Relaxed crystal structures

Co3Al2Si (P-3m1), relaxed in PBE:
{"group": "P-3m1", "cell": {"a": 3.992, "c": 4.901}, "sites": [["Si", "1a", 0, 0, 0], ["Al", "2d", "1/3", "2/3", 0.3388], ["Co", "1b", 0, 0, 0.5], ["Co", "2d", "1/3", "2/3", 0.8443]]}

Co3Be2P (P-3m1), relaxed in PBE:
{"group": "P-3m1", "cell": {"a": 3.715, "c": 4.585}, "sites": [["P", "1a", 0, 0, 0], ["Be", "2d", "1/3", "2/3", 0.3598], ["Co", "1b", 0, 0, 0.5], ["Co", "2d", "1/3", "2/3", 0.8417]]}
